Relaxed structures: F-43m GaAs(110) on Pnma SrTa2O6(001)

4 cells of GaAs(110) on 1 of SrTa2O6(001), with [1-10] along [010]; the film is strained by −2.6% and −4.6% in the plane and +2.1% along its normal. The learned potential PET-MAD placed the film on the substrate, for up to three pairs of terminations. DFT then relaxed up to 6 Å on each side of the interface, with the rest of the substrate held and the rest of the film rigid, and the same atoms of each slab alone.

The interface (48 As, 48 Ga, 84 O, 14 Sr and 28 Ta atoms), relaxed in r2SCAN+rVV10:
222
Lattice="7.6219 0 0 0 11.0044 0 0 0 57.6" pbc="T T F"
O 3.934 0.218 6.928
O 7.494 0.217 6.928
O 1.905 9.257 7.24
O 3.982 3.354 7.377
O 7.449 3.351 7.375
O 5.716 9.223 7.765
Ta 0.06 9.558 7.898
Ta 3.753 9.558 7.898
Sr 1.907 5.902 8.082
Ta 3.825 1.732 8.156
Ta 7.607 1.731 8.155
O 1.904 1.527 8.263
Sr 5.717 4.84 8.363
O 5.715 1.452 8.725
O 0.263 7.701 8.717
O 3.546 7.703 8.718
O 0.224 10.488 9.44
O 3.588 10.488 9.441
O 0.261 5.182 9.626
O 3.55 5.183 9.626
O 0.241 2.304 10.122
O 3.566 2.304 10.123
O 5.716 6.854 10.072
Ta 3.864 7.095 10.608
Ta 7.575 7.096 10.608
O 5.717 3.938 10.722
Sr 5.716 10.75 10.692
O 1.906 7.097 10.897
Sr 1.905 0.522 11.01
Ta 0.034 3.92 11.084
Ta 3.782 3.919 11.083
O 4.197 8.655 11.644
O 7.237 8.655 11.643
O 1.906 4.041 11.654
O 4.046 5.788 12.071
O 7.387 5.788 12.071
O 4.075 0.266 12.444
O 7.357 0.266 12.444
O 4.194 3.161 12.886
O 7.239 3.161 12.886
O 1.905 9.575 12.878
O 1.905 1.617 13.485
Sr 1.905 5.937 13.454
Ta 0.03 9.436 13.456
Ta 3.781 9.436 13.456
Ta 3.841 1.568 13.88
Ta 7.592 1.568 13.88
Sr 5.716 5.067 13.882
O 5.716 9.388 13.851
O 0.383 7.843 14.449
O 3.428 7.843 14.449
O 5.716 1.429 14.457
O 0.264 10.739 14.892
O 3.547 10.739 14.892
O 0.264 5.237 15.248
O 3.547 5.237 15.248
O 0.383 2.341 15.691
O 3.428 2.341 15.691
O 5.716 6.931 15.683
O 5.716 3.886 16.289
Ta 3.841 7.07 16.26
Ta 7.592 7.07 16.26
Sr 5.716 10.569 16.258
Sr 1.905 0.435 16.686
Ta 0.03 3.934 16.684
Ta 3.781 3.934 16.684
O 1.905 7.119 16.655
O 1.905 4.073 17.261
O 4.194 8.664 17.253
O 7.239 8.664 17.253
O 4.075 5.768 17.696
O 7.357 5.768 17.696
O 4.075 0.266 18.052
O 7.357 0.266 18.052
O 4.194 3.161 18.495
O 7.239 3.161 18.495
O 1.905 9.575 18.487
O 1.905 1.617 19.093
Sr 1.905 5.937 19.062
Ta 0.03 9.436 19.064
Ta 3.781 9.436 19.064
Ta 3.841 1.568 19.488
Ta 7.592 1.568 19.488
Sr 5.716 5.067 19.49
O 5.716 9.388 19.459
O 5.716 1.429 20.066
O 0.383 7.843 20.058
O 3.428 7.843 20.058
O 0.264 10.739 20.5
O 3.547 10.739 20.5
O 0.249 5.241 20.875
O 3.561 5.241 20.875
O 0.379 2.353 21.302
O 3.432 2.353 21.302
O 5.716 6.957 21.326
Sr 5.716 10.517 21.844
O 5.716 3.854 21.901
Ta 3.823 7.043 21.852
Ta 7.608 7.043 21.851
Sr 1.906 0.423 22.233
Ta 0.006 3.922 22.347
Ta 3.805 3.922 22.346
O 1.905 7.068 22.298
O 1.905 4.111 22.847
O 4.096 8.714 22.768
O 7.335 8.715 22.767
O 4.108 5.775 23.33
O 7.324 5.775 23.33
O 4.06 0.354 23.588
O 7.375 0.354 23.588
O 4.079 3.123 24.128
O 7.353 3.123 24.129
O 1.904 9.657 24.127
Sr 1.904 5.891 24.658
Ta 0.047 9.296 24.654
Ta 3.761 9.296 24.654
O 5.715 9.267 24.763
Ta 3.887 1.455 25.035
Ta 7.55 1.455 25.035
O 1.906 1.617 25.061
Sr 5.714 6.461 25.216
O 0.263 7.639 25.351
O 3.543 7.639 25.351
O 5.718 1.507 25.683
O 0.135 10.712 26.097
O 3.67 10.713 26.097
As 1.881 3.734 27.685
As 5.691 3.837 27.685
As 1.894 8.657 27.948
As 5.705 8.7 27.888
Ga 0.015 10.104 27.995
Ga 3.774 10.104 27.995
Ga 0.002 4.932 28.548
Ga 3.76 4.934 28.548
As 3.807 0.87 29.776
As 7.589 0.87 29.776
Ga 1.886 2.323 29.824
Ga 5.697 2.37 29.794
Ga 5.699 7.881 30.109
Ga 1.888 7.912 30.174
As 3.781 6.472 30.317
As 7.615 6.471 30.317
As 1.888 3.549 32.001
As 5.699 3.545 32
Ga 3.805 10.7 31.991
Ga 7.59 10.7 31.991
As 5.697 9.24 32.1
As 1.886 9.277 32.135
Ga 3.797 4.977 32.176
Ga 7.601 4.978 32.176
As 3.793 0.914 34.114
As 7.604 0.914 34.114
Ga 1.887 2.346 34.114
Ga 5.698 2.346 34.114
As 3.793 6.417 34.114
As 7.604 6.417 34.114
Ga 1.887 7.848 34.114
Ga 5.698 7.848 34.114
As 1.888 3.665 36.153
As 5.698 3.665 36.153
Ga 3.793 5.097 36.153
Ga 7.604 5.097 36.153
As 1.888 9.168 36.153
As 5.698 9.168 36.153
Ga 3.793 10.599 36.153
Ga 7.604 10.599 36.153
As 3.793 0.914 38.192
As 7.604 0.914 38.192
Ga 1.887 2.346 38.192
Ga 5.698 2.346 38.192
As 3.793 6.417 38.192
As 7.604 6.417 38.192
Ga 1.887 7.848 38.192
Ga 5.698 7.848 38.192
As 1.888 3.665 40.231
As 5.698 3.665 40.231
Ga 3.793 5.097 40.231
Ga 7.604 5.097 40.231
As 1.888 9.168 40.231
As 5.698 9.168 40.231
Ga 3.793 10.599 40.231
Ga 7.604 10.599 40.231
As 3.793 0.914 42.27
As 7.604 0.914 42.27
Ga 1.887 2.346 42.27
Ga 5.698 2.346 42.27
As 3.793 6.417 42.27
As 7.604 6.417 42.27
Ga 1.887 7.848 42.27
Ga 5.698 7.848 42.27
As 1.888 3.665 44.309
As 5.698 3.665 44.309
Ga 3.793 5.097 44.309
Ga 7.604 5.097 44.309
As 1.888 9.168 44.309
As 5.698 9.168 44.309
Ga 3.793 10.599 44.309
Ga 7.604 10.599 44.309
Ga 1.89 2.327 46.32
Ga 5.7 2.327 46.32
Ga 1.89 7.829 46.32
Ga 5.7 7.829 46.32
As 3.795 0.886 46.37
As 7.606 0.886 46.37
As 3.795 6.388 46.37
As 7.606 6.388 46.37
As 1.891 3.667 48.347
As 5.702 3.667 48.347
As 1.891 9.169 48.347
As 5.702 9.169 48.347
Ga 3.798 5.114 48.487
Ga 7.609 5.114 48.487
Ga 3.798 10.616 48.487
Ga 7.609 10.616 48.487
Ga 1.884 1.926 49.993
Ga 5.695 1.926 49.993
Ga 1.884 7.429 49.993
Ga 5.695 7.429 49.993
As 3.79 0.704 50.703
As 7.601 0.704 50.703
As 3.79 6.206 50.703
As 7.601 6.206 50.703

The strained slab of F-43m GaAs(110) alone (48 As and 48 Ga atoms), relaxed in r2SCAN+rVV10:
96
Lattice="7.6219 0 0 0 11.0044 0 0 0 36" pbc="T T F"
As 1.885 3.463 6.497
As 5.696 3.463 6.497
As 1.885 8.965 6.497
As 5.696 8.965 6.497
Ga 3.791 4.685 7.215
Ga 7.602 4.685 7.215
Ga 3.791 10.187 7.215
Ga 7.602 10.187 7.215
Ga 1.886 2.377 8.715
Ga 5.697 2.377 8.715
Ga 1.886 7.88 8.715
Ga 5.697 7.88 8.715
As 3.792 0.924 8.858
As 7.603 0.924 8.858
As 3.792 6.427 8.858
As 7.603 6.427 8.858
As 1.886 3.643 10.831
As 5.697 3.643 10.831
As 1.886 9.146 10.831
As 5.697 9.146 10.831
Ga 3.792 5.087 10.89
Ga 7.603 5.087 10.89
Ga 3.792 10.589 10.89
Ga 7.603 10.589 10.89
As 3.792 0.92 12.901
As 7.603 0.92 12.901
Ga 1.886 2.352 12.901
Ga 5.697 2.352 12.901
As 3.792 6.422 12.901
As 7.603 6.422 12.901
Ga 1.886 7.854 12.901
Ga 5.697 7.854 12.901
As 1.886 3.671 14.94
As 5.697 3.671 14.94
Ga 3.792 5.103 14.94
Ga 7.603 5.103 14.94
As 1.886 9.173 14.94
As 5.697 9.173 14.94
Ga 3.792 10.605 14.94
Ga 7.603 10.605 14.94
As 3.792 0.92 16.979
As 7.603 0.92 16.979
Ga 1.886 2.352 16.979
Ga 5.697 2.352 16.979
As 3.792 6.422 16.979
As 7.603 6.422 16.979
Ga 1.886 7.854 16.979
Ga 5.697 7.854 16.979
As 1.886 3.671 19.018
As 5.697 3.671 19.018
Ga 3.792 5.103 19.018
Ga 7.603 5.103 19.018
As 1.886 9.173 19.018
As 5.697 9.173 19.018
Ga 3.792 10.605 19.018
Ga 7.603 10.605 19.018
As 3.792 0.92 21.057
As 7.603 0.92 21.057
Ga 1.886 2.352 21.057
Ga 5.697 2.352 21.057
As 3.792 6.422 21.057
As 7.603 6.422 21.057
Ga 1.886 7.854 21.057
Ga 5.697 7.854 21.057
As 1.886 3.671 23.096
As 5.697 3.671 23.096
Ga 3.792 5.103 23.096
Ga 7.603 5.103 23.096
As 1.886 9.173 23.096
As 5.697 9.173 23.096
Ga 3.792 10.605 23.096
Ga 7.603 10.605 23.096
Ga 1.888 2.333 25.107
Ga 5.699 2.333 25.107
Ga 1.888 7.835 25.107
Ga 5.699 7.835 25.107
As 3.794 0.891 25.157
As 7.605 0.891 25.157
As 3.794 6.393 25.157
As 7.605 6.393 25.157
As 1.89 3.672 27.134
As 5.701 3.672 27.134
As 1.89 9.175 27.134
As 5.701 9.175 27.134
Ga 3.797 5.119 27.274
Ga 7.608 5.119 27.274
Ga 3.797 10.621 27.274
Ga 7.608 10.621 27.274
Ga 1.883 1.932 28.78
Ga 5.694 1.932 28.78
Ga 1.883 7.434 28.78
Ga 5.694 7.434 28.78
As 3.789 0.709 29.49
As 7.6 0.709 29.49
As 3.789 6.211 29.49
As 7.6 6.211 29.49
